Relaxed crystal structures

PdGa2O5 (R-3m), relaxed in r2SCAN:
{"group": "R-3m", "cell": {"a": 3.008, "c": 34.731}, "sites": [["Pd", "3a", 0, 0, 0], ["Ga", "6c", 0, 0, 0.1265], ["O", "3b", 0, 0, 0.5], ["O", "6c", 0, 0, 0.2272], ["O", "6c", 0, 0, 0.362]]}

PdGa2O5 (P-1), relaxed in r2SCAN:
{"group": "P-1", "cell": {"a": 7.624, "b": 8.338, "c": 5.939, "alpha": 90.69, "beta": 103.79, "gamma": 106.64}, "sites": [["Ga", "2i", 0.3303, 0.7049, 0.4489], ["Pd", "2i", 0.3018, 0.7008, 0.943], ["Ga", "2i", 0.1226, 0.3863, 0.602], ["Pd", "2i", 0.1064, 0.9052, 0.1554], ["Ga", "2i", 0.2892, 0.0585, 0.705], ["Ga", "2i", 0.3005, 0.3384, 0.1692], ["O", "2i", 0.093, 0.1424, 0.1438], ["O", "2i", 0.1238, 0.675, 0.1523], ["O", "2i", 0.2836, 0.4593, 0.9131], ["O", "2i", 0.3004, 0.9411, 0.9704], ["O", "2i", 0.0925, 0.1576, 0.6635], ["O", "2i", 0.1208, 0.6299, 0.6205], ["O", "2i", 0.2905, 0.4594, 0.4189], ["O", "2i", 0.3002, 0.9363, 0.4535], ["O", "2i", 0.5076, 0.2578, 0.2447], ["O", "2i", 0.5027, 0.2468, 0.7551]]}

PdGa2O5 (C2/m), relaxed in r2SCAN:
{"group": "C2/m", "cell": {"a": 20.698, "b": 3.058, "c": 5.825, "beta": 98.65}, "sites": [["Pd", "4i", 0.3031, 0.5, 0.9028], ["Ga", "4i", 0.4049, 0, 0.6711], ["Ga", "4i", 0.5496, 0.5, 0.776], ["O", "4i", 0.0943, 0, 0.5279], ["O", "4i", 0.1884, 0.5, 0.3106], ["O", "4i", 0.2945, 0, 0.1227], ["O", "4i", 0.4011, 0.5, 0.9275], ["O", "4i", 0.4999, 0, 0.7579]]}

PdGa2O5 (C2/m), relaxed in r2SCAN:
{"group": "C2/m", "cell": {"a": 12.042, "b": 3.052, "c": 10.477, "beta": 91.92}, "sites": [["Pd", "4i", 0.2291, 0.5, 0.3771], ["Ga", "4i", 0.3225, 0, 0.1022], ["Ga", "4i", 0.0636, 0, 0.1612], ["O", "4i", 0.1298, 0, 0.324], ["O", "4i", 0.2892, 0.5, 0.2049], ["O", "4i", 0.162, 0, 0.0268], ["O", "4i", 0.4811, 0, 0.1456], ["O", "4i", 0.3238, 0, 0.442]]}

PdGa2O5 (Pnnm), relaxed in r2SCAN:
{"group": "Pnnm", "cell": {"a": 7.868, "b": 8.579, "c": 6.049}, "sites": [["Pd", "4e", 0, 0, 0.249], ["Ga", "4g", 0.362, 0.1168, 0.5], ["Ga", "4g", 0.2413, 0.237, 0], ["O", "4g", 0.4272, 0.3631, 0.5], ["O", "4g", 0.4413, 0.3554, 0], ["O", "4g", 0.0951, 0.3954, 0], ["O", "8h", 0.2268, 0.1133, 0.2469]]}

PdGaAlO5 (Pnnm), relaxed in r2SCAN:
{"group": "Pnnm", "cell": {"a": 7.784, "b": 8.457, "c": 5.989}, "sites": [["Pd", "4e", 0, 0, 0.2489], ["Ga", "4g", 0.3616, 0.1168, 0.5], ["Al", "4g", 0.2398, 0.2389, 0], ["O", "4g", 0.4223, 0.3633, 0.5], ["O", "4g", 0.4342, 0.353, 0], ["O", "4g", 0.0978, 0.3931, 0], ["O", "8h", 0.2264, 0.1207, 0.2426]]}

PdGa2O5 (C2/c), relaxed in r2SCAN:
{"group": "C2/c", "cell": {"a": 9.968, "b": 5.092, "c": 6.901, "beta": 110.71}, "sites": [["Pd", "4a", 0, 0, 0], ["Ga", "8f", 0.1367, 0.4882, 0.2237], ["O", "4e", 0, 0.7974, 0.25], ["O", "8f", 0.9171, 0.3422, 0.0492], ["O", "8f", 0.8107, 0.8409, 0.8503]]}

PdGa2O5 (C2/m), relaxed in r2SCAN+rVV10:
{"group": "C2/m", "cell": {"a": 11.781, "b": 3.046, "c": 10.458, "beta": 90.04}, "sites": [["Pd", "4i", 0.2239, 0.5, 0.3793], ["Ga", "4i", 0.3208, 0, 0.1009], ["Ga", "4i", 0.062, 0, 0.1673], ["O", "4i", 0.1211, 0, 0.3325], ["O", "4i", 0.2763, 0.5, 0.2017], ["O", "4i", 0.1587, 0, 0.0256], ["O", "4i", 0.4777, 0, 0.1524], ["O", "4i", 0.3233, 0, 0.4354]]}

PdGa2O5 (C2/c), relaxed in r2SCAN+rVV10:
{"group": "C2/c", "cell": {"a": 9.938, "b": 5.08, "c": 6.876, "beta": 110.59}, "sites": [["Pd", "4a", 0, 0, 0], ["Ga", "8f", 0.137, 0.4886, 0.224], ["O", "4e", 0, 0.797, 0.25], ["O", "8f", 0.9164, 0.3418, 0.0489], ["O", "8f", 0.8107, 0.8403, 0.8514]]}

PdGa2O5 (P2/m), relaxed in r2SCAN:
{"group": "P2/m", "cell": {"a": 11.192, "b": 3.065, "c": 10.442, "beta": 99.37}, "sites": [["Pd", "1a", 0, 0, 0], ["Pd", "1d", 0.5, 0, 0], ["Pd", "2n", 0.4136, 0.5, 0.6913], ["Ga", "2m", 0.329, 0, 0.3921], ["Ga", "2n", 0.0852, 0.5, 0.3004], ["Ga", "2m", 0.1471, 0, 0.6021], ["Ga", "2n", 0.2643, 0.5, 0.0928], ["O", "2m", 0.2994, 0, 0.7032], ["O", "2n", 0.1129, 0.5, 0.9864], ["O", "2n", 0.3647, 0.5, 0.502], ["O", "2m", 0.0523, 0, 0.19], ["O", "2m", 0.1511, 0, 0.4243], ["O", "2n", 0.2616, 0.5, 0.2695], ["O", "2m", 0.4737, 0, 0.3122], ["O", "2n", 0.0704, 0.5, 0.639], ["O", "2m", 0.3347, 0, 0.0477], ["O", "2n", 0.4411, 0.5, 0.8856]]}

PdGa2O5 (C2/m), relaxed in r2SCAN:
{"group": "C2/m", "cell": {"a": 101.267, "b": 3.047, "c": 5.802, "beta": 93.64}, "sites": [["Pd", "4i", 0.2602, 0.5, 0.8677], ["Pd", "4i", 0.2805, 0, 0.6033], ["Pd", "4i", 0.3009, 0.5, 0.3407], ["Pd", "4i", 0.3215, 0, 0.0836], ["Pd", "4i", 0.3424, 0.5, 0.836], ["Ga", "4i", 0.363, 0, 0.5703], ["Ga", "4i", 0.372, 0.5, 0.1075], ["Ga", "4i", 0.4224, 0.5, 0.8957], ["Ga", "4i", 0.4306, 0, 0.4207], ["Ga", "4i", 0.4011, 0, 0.1549], ["Ga", "4i", 0.3926, 0.5, 0.6302], ["Ga", "4i", 0.4813, 0, 0.2135], ["Ga", "4i", 0.4894, 0.5, 0.7374], ["Ga", "4i", 0.4599, 0.5, 0.4697], ["Ga", "4i", 0.4517, 0, 0.9459], ["O", "4i", 0.2594, 0, 0.0929], ["O", "4i", 0.2609, 0, 0.6424], ["O", "4i", 0.2797, 0.5, 0.8285], ["O", "4i", 0.2813, 0.5, 0.378], ["O", "4i", 0.3001, 0, 0.5657], ["O", "4i", 0.3018, 0, 0.1152], ["O", "4i", 0.3205, 0.5, 0.3076], ["O", "4i", 0.3227, 0.5, 0.8578], ["O", "4i", 0.3412, 0, 0.0603], ["O", "4i", 0.344, 0, 0.6177], ["O", "4i", 0.363, 0.5, 0.3697], ["O", "4i", 0.3622, 0.5, 0.8243], ["O", "4i", 0.3824, 0, 0.6248], ["O", "4i", 0.4219, 0, 0.6883], ["O", "4i", 0.4207, 0, 0.1373], ["O", "4i", 0.4416, 0.5, 0.9419], ["O", "4i", 0.4015, 0.5, 0.3635], ["O", "4i", 0.4027, 0.5, 0.9126], ["O", "4i", 0.3821, 0, 0.1087], ["O", "4i", 0.4807, 0.5, 0.0051], ["O", "4i", 0.4796, 0.5, 0.4538], ["O", "4i", 0.5004, 0, 0.2586], ["O", "4i", 0.4605, 0, 0.6782], ["O", "4i", 0.4616, 0, 0.2294], ["O", "4i", 0.4407, 0.5, 0.4245]]}

PdGa2O5 (C2/m), relaxed in r2SCAN:
{"group": "C2/m", "cell": {"a": 14.914, "b": 3.065, "c": 8.241, "beta": 106.59}, "sites": [["Pd", "4i", 0.4015, 0, 0.6941], ["Ga", "4i", 0.3096, 0.5, 0.9056], ["Ga", "4i", 0.3973, 0.5, 0.325], ["O", "4i", 0.0074, 0, 0.2632], ["O", "4i", 0.1092, 0.5, 0.0729], ["O", "4i", 0.2056, 0, 0.8667], ["O", "4i", 0.3124, 0.5, 0.6661], ["O", "4i", 0.3954, 0, 0.443]]}

PdGa2O5 (C2/c), relaxed in r2SCAN:
{"group": "C2/c", "cell": {"a": 5.133, "b": 14.802, "c": 9.862, "beta": 111}, "sites": [["Pd", "4e", 0, 0.2988, 0.25], ["Pd", "4e", 0, 0.9042, 0.25], ["Ga", "4e", 0, 0.5133, 0.25], ["Ga", "4e", 0, 0.7, 0.25], ["Ga", "8f", 0.1157, 0.1037, 0.4268], ["O", "8f", 0.735, 0.1049, 0.369], ["O", "8f", 0.7379, 0.3023, 0.3557], ["O", "8f", 0.7572, 0.5022, 0.3639], ["O", "8f", 0.7545, 0.7063, 0.3683], ["O", "8f", 0.7435, 0.9045, 0.3644]]}

PdGa4O8 (C2/m), relaxed in r2SCAN:
{"group": "C2/m", "cell": {"a": 12.024, "b": 3.054, "c": 9.461, "beta": 123.3}, "sites": [["Pd", "2c", 0, 0, 0.5], ["Ga", "4i", 0.24, 0, 0.1368], ["Ga", "4i", 0.5328, 0, 0.2124], ["O", "4i", 0.5681, 0, 0.4308], ["O", "4i", 0.3359, 0.5, 0.2708], ["O", "4i", 0.3541, 0, 0.0345], ["O", "4i", 0.1071, 0, 0.194]]}
